Relaxed structures from a DFT study of the reaction BH3(g) → BH2* + H* (dissociative adsorption) at the two atoms of one dimer (bare Ge and bare Ge) on clean Si(001)-2×1, with its top three layers of Ge

They can include metastable forms and reference structures, such as a clean host or a free molecule. Learned potentials proposed many of the starting structures, and made any amorphous part.

A slab (BGe48H35Si64), relaxed in r2SCAN+rVV10 with the first 64 atoms held:
148
Lattice="15.3748 0 0 0 15.3748 0 0 0 25" pbc="T T F"
H 1.922 0.789 6
H 5.766 0.789 6
H 9.609 0.789 6
H 13.453 0.789 6
H 1.922 3.055 6
H 5.766 3.055 6
H 9.609 3.055 6
H 13.453 3.055 6
H 1.922 4.633 6
H 5.766 4.633 6
H 9.609 4.633 6
H 13.453 4.633 6
H 1.922 6.899 6
H 5.766 6.899 6
H 9.609 6.899 6
H 13.453 6.899 6
H 1.922 8.476 6
H 5.766 8.476 6
H 9.609 8.476 6
H 13.453 8.476 6
H 1.922 10.742 6
H 5.766 10.742 6
H 9.609 10.742 6
H 13.453 10.742 6
H 1.922 12.32 6
H 5.766 12.32 6
H 9.609 12.32 6
H 13.453 12.32 6
H 1.922 14.586 6
H 5.766 14.586 6
H 9.609 14.586 6
H 13.453 14.586 6
Si 1.922 1.922 6.968
Si 5.766 1.922 6.968
Si 9.609 1.922 6.968
Si 13.453 1.922 6.968
Si 1.922 5.766 6.968
Si 5.766 5.766 6.968
Si 9.609 5.766 6.968
Si 13.453 5.766 6.968
Si 1.922 9.609 6.968
Si 5.766 9.609 6.968
Si 9.609 9.609 6.968
Si 13.453 9.609 6.968
Si 1.922 13.453 6.968
Si 5.766 13.453 6.968
Si 9.609 13.453 6.968
Si 13.453 13.453 6.968
Si 0 1.922 8.327
Si 3.844 1.922 8.327
Si 7.687 1.922 8.327
Si 11.531 1.922 8.327
Si 0 5.766 8.327
Si 3.844 5.766 8.327
Si 7.687 5.766 8.327
Si 11.531 5.766 8.327
Si 0 9.609 8.327
Si 3.844 9.609 8.327
Si 7.687 9.609 8.327
Si 11.531 9.609 8.327
Si 0 13.453 8.327
Si 3.844 13.453 8.327
Si 7.687 13.453 8.327
Si 11.531 13.453 8.327
Si 3.863 0 9.683
Si 7.65 0 9.693
Si 11.547 0 9.683
Si 15.335 0 9.689
Si 3.882 3.843 9.689
Si 7.662 3.839 9.669
Si 11.577 3.841 9.685
Si 15.355 3.845 9.683
Si 3.863 7.687 9.684
Si 7.658 7.688 9.695
Si 11.549 7.687 9.685
Si 15.33 7.688 9.697
Si 3.882 11.531 9.689
Si 7.663 11.536 9.669
Si 11.577 11.534 9.685
Si 15.355 11.53 9.683
Si 9.611 3.832 10.934
Si 9.611 11.543 10.934
Si 1.914 0 10.966
Si 9.601 -0.001 10.976
Si 1.93 3.846 10.967
Si 1.914 7.687 10.97
Si 9.608 7.687 10.983
Si 1.93 11.53 10.967
Si 5.747 0 11.112
Si 13.432 0 11.108
Si 5.787 3.84 11.103
Si 13.474 3.85 11.116
Si 5.754 7.688 11.108
Si 13.426 7.687 11.125
Si 5.787 11.535 11.103
Si 13.473 11.524 11.116
Ge 1.924 1.922 12.338
Ge 9.615 1.932 12.336
Ge 9.644 5.729 12.311
Ge 1.926 5.765 12.345
Ge 1.926 9.61 12.344
Ge 9.644 9.645 12.31
Ge 9.615 13.443 12.338
Ge 1.924 13.453 12.339
Ge 5.769 1.924 12.548
Ge 13.457 1.922 12.545
Ge 5.766 5.761 12.538
Ge 5.766 9.614 12.539
Ge 5.769 13.451 12.547
Ge 13.457 13.452 12.544
Ge 13.443 5.765 12.571
Ge 13.443 9.608 12.572
Ge 7.778 5.807 13.901
Ge 7.779 9.566 13.9
Ge 0.064 1.781 13.954
Ge 7.756 1.781 13.951
Ge 3.786 2.064 13.953
Ge 11.476 2.065 13.954
Ge 3.793 5.626 13.957
Ge 11.435 5.591 13.956
Ge 0.065 5.906 13.963
Ge 0.066 9.464 13.963
Ge 3.792 9.755 13.956
Ge 11.434 9.786 13.956
Ge 3.787 13.316 13.953
Ge 11.478 13.312 13.954
Ge 0.063 13.589 13.954
Ge 7.754 13.592 13.953
Ge 2.866 0.002 14.774
Ge 10.548 0.001 14.763
Ge 0.987 3.842 14.776
Ge 8.712 3.802 14.826
Ge 2.883 7.69 14.778
Ge 0.987 11.528 14.776
Ge 8.711 11.571 14.826
Ge 10.669 7.688 14.88
Ge 8.16 7.687 15.386
Ge 8.192 0 15.634
Ge 3.347 3.843 15.645
Ge 3.348 11.537 15.645
Ge 0.507 15.373 15.643
Ge 11.074 3.829 15.682
Ge 0.529 7.685 15.653
Ge 11.074 11.547 15.682
H 10.937 7.688 16.569
B 9.628 7.687 16.941
H 9.555 6.638 17.511
H 9.553 8.734 17.512

A slab (BGe48H35Si64), relaxed in r2SCAN+rVV10 with the first 64 atoms held:
148
Lattice="15.3748 0 0 0 15.3748 0 0 0 25" pbc="T T F"
H 1.922 0.789 6
H 5.766 0.789 6
H 9.609 0.789 6
H 13.453 0.789 6
H 1.922 3.055 6
H 5.766 3.055 6
H 9.609 3.055 6
H 13.453 3.055 6
H 1.922 4.633 6
H 5.766 4.633 6
H 9.609 4.633 6
H 13.453 4.633 6
H 1.922 6.899 6
H 5.766 6.899 6
H 9.609 6.899 6
H 13.453 6.899 6
H 1.922 8.476 6
H 5.766 8.476 6
H 9.609 8.476 6
H 13.453 8.476 6
H 1.922 10.742 6
H 5.766 10.742 6
H 9.609 10.742 6
H 13.453 10.742 6
H 1.922 12.32 6
H 5.766 12.32 6
H 9.609 12.32 6
H 13.453 12.32 6
H 1.922 14.586 6
H 5.766 14.586 6
H 9.609 14.586 6
H 13.453 14.586 6
Si 1.922 1.922 6.968
Si 5.766 1.922 6.968
Si 9.609 1.922 6.968
Si 13.453 1.922 6.968
Si 1.922 5.766 6.968
Si 5.766 5.766 6.968
Si 9.609 5.766 6.968
Si 13.453 5.766 6.968
Si 1.922 9.609 6.968
Si 5.766 9.609 6.968
Si 9.609 9.609 6.968
Si 13.453 9.609 6.968
Si 1.922 13.453 6.968
Si 5.766 13.453 6.968
Si 9.609 13.453 6.968
Si 13.453 13.453 6.968
Si 0 1.922 8.327
Si 3.844 1.922 8.327
Si 7.687 1.922 8.327
Si 11.531 1.922 8.327
Si 0 5.766 8.327
Si 3.844 5.766 8.327
Si 7.687 5.766 8.327
Si 11.531 5.766 8.327
Si 0 9.609 8.327
Si 3.844 9.609 8.327
Si 7.687 9.609 8.327
Si 11.531 9.609 8.327
Si 0 13.453 8.327
Si 3.844 13.453 8.327
Si 7.687 13.453 8.327
Si 11.531 13.453 8.327
Si 3.866 0 9.685
Si 7.651 0 9.694
Si 11.549 0 9.682
Si 15.337 0 9.689
Si 3.88 3.842 9.688
Si 7.666 3.84 9.671
Si 11.577 3.84 9.684
Si 15.354 3.845 9.682
Si 3.861 7.687 9.686
Si 7.663 7.687 9.692
Si 11.546 7.687 9.691
Si 15.327 7.688 9.695
Si 3.88 11.532 9.688
Si 7.666 11.535 9.672
Si 11.577 11.534 9.684
Si 15.354 11.53 9.682
Si 9.616 3.837 10.94
Si 9.616 11.54 10.941
Si 1.916 -0.001 10.966
Si 9.604 0 10.974
Si 1.928 3.844 10.965
Si 1.91 7.687 10.969
Si 9.601 7.687 10.993
Si 1.928 11.531 10.966
Si 5.752 0 11.117
Si 13.435 0 11.106
Si 5.786 3.835 11.1
Si 13.474 3.852 11.113
Si 5.76 7.687 11.103
Si 13.428 7.687 11.127
Si 5.785 11.54 11.1
Si 13.474 11.522 11.113
Ge 1.925 1.922 12.338
Ge 9.62 1.93 12.335
Ge 9.656 5.73 12.326
Ge 1.919 5.764 12.343
Ge 1.92 9.611 12.343
Ge 9.656 9.645 12.325
Ge 9.62 13.445 12.337
Ge 1.925 13.452 12.34
Ge 13.46 1.922 12.539
Ge 5.741 5.761 12.53
Ge 5.741 9.613 12.531
Ge 13.46 13.452 12.538
Ge 5.771 1.926 12.555
Ge 13.427 5.759 12.569
Ge 13.428 9.615 12.57
Ge 5.771 13.448 12.554
Ge 7.751 5.706 13.905
Ge 7.751 9.667 13.904
Ge 0.064 1.782 13.952
Ge 7.763 1.772 13.954
Ge 3.784 2.065 13.955
Ge 11.484 2.064 13.951
Ge 3.777 5.627 13.961
Ge 11.436 5.672 13.975
Ge 0.051 5.905 13.953
Ge 0.052 9.466 13.954
Ge 11.436 9.704 13.975
Ge 3.777 9.752 13.962
Ge 3.785 13.314 13.955
Ge 11.485 13.312 13.952
Ge 0.063 13.589 13.953
Ge 7.763 13.6 13.954
Ge 2.865 0.002 14.775
Ge 10.559 0 14.764
Ge 0.979 3.847 14.775
Ge 8.774 3.761 14.849
Ge 2.857 7.689 14.784
Ge 0.979 11.525 14.776
Ge 8.775 11.611 14.849
Ge 8.663 7.686 14.901
Ge 11.11 7.688 15.302
Ge 0.505 -0.001 15.64
Ge 8.201 -0.001 15.639
Ge 3.34 3.841 15.647
Ge 0.497 7.685 15.645
Ge 3.341 11.537 15.648
Ge 11.136 3.852 15.661
Ge 11.137 11.523 15.662
H 8.393 7.686 16.582
B 9.735 7.69 16.943
H 9.765 6.643 17.52
H 9.762 8.74 17.515

A slab (BGe48H35Si64), relaxed in r2SCAN+rVV10 with the first 64 atoms held:
148
Lattice="15.3748 0 0 0 15.3748 0 0 0 25" pbc="T T F"
H 1.922 0.789 6
H 5.766 0.789 6
H 9.609 0.789 6
H 13.453 0.789 6
H 1.922 3.055 6
H 5.766 3.055 6
H 9.609 3.055 6
H 13.453 3.055 6
H 1.922 4.633 6
H 5.766 4.633 6
H 9.609 4.633 6
H 13.453 4.633 6
H 1.922 6.899 6
H 5.766 6.899 6
H 9.609 6.899 6
H 13.453 6.899 6
H 1.922 8.476 6
H 5.766 8.476 6
H 9.609 8.476 6
H 13.453 8.476 6
H 1.922 10.742 6
H 5.766 10.742 6
H 9.609 10.742 6
H 13.453 10.742 6
H 1.922 12.32 6
H 5.766 12.32 6
H 9.609 12.32 6
H 13.453 12.32 6
H 1.922 14.586 6
H 5.766 14.586 6
H 9.609 14.586 6
H 13.453 14.586 6
Si 1.922 1.922 6.968
Si 5.766 1.922 6.968
Si 9.609 1.922 6.968
Si 13.453 1.922 6.968
Si 1.922 5.766 6.968
Si 5.766 5.766 6.968
Si 9.609 5.766 6.968
Si 13.453 5.766 6.968
Si 1.922 9.609 6.968
Si 5.766 9.609 6.968
Si 9.609 9.609 6.968
Si 13.453 9.609 6.968
Si 1.922 13.453 6.968
Si 5.766 13.453 6.968
Si 9.609 13.453 6.968
Si 13.453 13.453 6.968
Si 0 1.922 8.327
Si 3.844 1.922 8.327
Si 7.687 1.922 8.327
Si 11.531 1.922 8.327
Si 0 5.766 8.327
Si 3.844 5.766 8.327
Si 7.687 5.766 8.327
Si 11.531 5.766 8.327
Si 0 9.609 8.327
Si 3.844 9.609 8.327
Si 7.687 9.609 8.327
Si 11.531 9.609 8.327
Si 0 13.453 8.327
Si 3.844 13.453 8.327
Si 7.687 13.453 8.327
Si 11.531 13.453 8.327
Si 3.858 0 9.681
Si 7.645 0 9.691
Si 11.545 0 9.685
Si 15.331 0 9.691
Si 3.881 3.842 9.686
Si 7.672 3.845 9.682
Si 11.574 3.843 9.691
Si 15.359 3.843 9.68
Si 3.858 7.687 9.679
Si 7.649 7.687 9.69
Si 11.554 7.687 9.679
Si 15.336 7.687 9.691
Si 3.881 11.533 9.686
Si 7.673 11.53 9.682
Si 11.574 11.531 9.691
Si 15.359 11.532 9.68
Si 1.91 0 10.966
Si 9.595 0 10.973
Si 1.93 3.846 10.967
Si 9.622 3.847 10.97
Si 1.914 7.687 10.969
Si 9.607 7.686 10.961
Si 1.931 11.53 10.967
Si 9.623 11.529 10.969
Si 5.741 0 11.109
Si 13.429 0 11.112
Si 5.783 3.838 11.1
Si 13.478 3.842 11.109
Si 5.743 7.688 11.103
Si 13.434 7.687 11.112
Si 5.783 11.536 11.1
Si 13.478 11.532 11.109
Ge 1.919 1.923 12.338
Ge 9.605 1.926 12.345
Ge 1.926 5.766 12.344
Ge 9.617 5.774 12.34
Ge 1.928 9.61 12.342
Ge 9.619 9.6 12.336
Ge 9.604 13.448 12.347
Ge 1.919 13.453 12.34
Ge 5.76 1.922 12.545
Ge 5.747 5.759 12.528
Ge 13.463 5.762 12.547
Ge 5.747 9.616 12.529
Ge 13.463 9.612 12.546
Ge 5.76 13.452 12.545
Ge 13.454 13.452 12.549
Ge 13.454 1.922 12.55
Ge 7.732 5.854 13.911
Ge 7.736 9.52 13.906
Ge 0.062 1.783 13.957
Ge 7.739 1.777 13.958
Ge 3.779 2.065 13.953
Ge 11.468 2.061 13.957
Ge 3.785 5.627 13.958
Ge 11.482 5.617 13.955
Ge 0.067 5.902 13.959
Ge 0.068 9.467 13.956
Ge 3.784 9.75 13.958
Ge 11.482 9.76 13.953
Ge 3.78 13.313 13.955
Ge 11.47 13.315 13.957
Ge 0.061 13.587 13.957
Ge 7.738 13.593 13.961
Ge 2.862 0.001 14.773
Ge 10.544 0 14.774
Ge 0.994 3.841 14.779
Ge 8.664 3.827 14.791
Ge 2.879 7.688 14.793
Ge 10.63 7.689 14.803
Ge 0.99 11.528 14.777
Ge 8.67 11.544 14.79
Ge 8.209 7.689 15.46
Ge 8.185 -0.001 15.647
Ge 0.503 15.373 15.644
Ge 3.358 3.845 15.652
Ge 11.029 3.841 15.654
Ge 0.505 7.686 15.651
Ge 3.353 11.531 15.652
Ge 11.034 11.534 15.654
H 5.996 7.735 16.671
B 7.081 7.717 17.227
H 7.351 6.689 17.793
H 7.391 8.745 17.775
